Relaxed surfaces of Y2O5C (Cmcm)

Miller indices refer to the conventional cell with roughly a = 3.8 Å, b = 6.6 Å, c = 15.2 Å. A slab's termination, or an adsorbate's site, needn't be the most stable one. Unless it was free, the lattice is the bulk crystal's, which may come from another functional.

A (110) slab (8 C, 40 O and 16 Y atoms), relaxed in r2SCAN:
64
Lattice="3.9015 0 0 0 15.0631 0 0 0 28.6012" pbc="T T F"
O 1.831 2.626 7.571
O 1.831 4.906 7.571
C 2.328 3.766 7.894
O 3.4 3.766 8.618
Y 0.268 1.521 8.949
Y 0.268 6.011 8.949
O 0.26 8.191 8.912
O 0.26 14.403 8.912
O 2.717 11.297 9.648
Y 2.226 8.8 9.836
Y 2.226 13.795 9.836
O 2.208 1.005 9.978
O 2.208 6.526 9.978
C 3.687 11.297 10.495
O 0.245 10.166 10.911
O 0.245 12.429 10.911
O 0.233 2.633 11.039
O 0.233 4.898 11.039
C 0.768 3.766 11.329
O 1.876 3.766 11.937
O 2.268 8.389 12.072
O 2.268 14.206 12.072
Y 2.284 1.418 12.178
Y 2.284 6.114 12.178
Y 0.339 8.942 13.134
Y 0.339 13.653 13.134
O 0.337 0.87 13.233
O 0.337 6.661 13.233
O 0.834 11.297 13.333
C 1.93 11.297 13.97
O 2.245 2.629 14.326
O 2.245 4.902 14.326
O 2.453 10.161 14.275
O 2.453 12.434 14.275
C 2.768 3.766 14.632
O 3.865 3.766 15.268
O 0.459 8.402 15.368
O 0.459 14.193 15.368
Y 0.458 1.411 15.467
Y 0.458 6.121 15.467
Y 2.414 8.949 16.423
Y 2.414 13.646 16.423
O 2.43 0.857 16.529
O 2.43 6.675 16.529
O 2.822 11.297 16.664
C 0.029 11.297 17.272
O 0.564 10.165 17.562
O 0.564 12.43 17.562
O 0.551 2.635 17.691
O 0.551 4.897 17.691
C 1.011 3.766 18.106
O 2.491 8.537 18.623
O 2.491 14.058 18.623
Y 2.473 1.269 18.765
Y 2.473 6.263 18.765
O 1.981 3.766 18.954
O 0.537 0.66 19.689
O 0.537 6.872 19.689
Y 0.529 9.053 19.652
Y 0.529 13.542 19.652
O 1.298 11.297 19.984
C 2.37 11.297 20.708
O 2.867 10.157 21.03
O 2.867 12.438 21.03
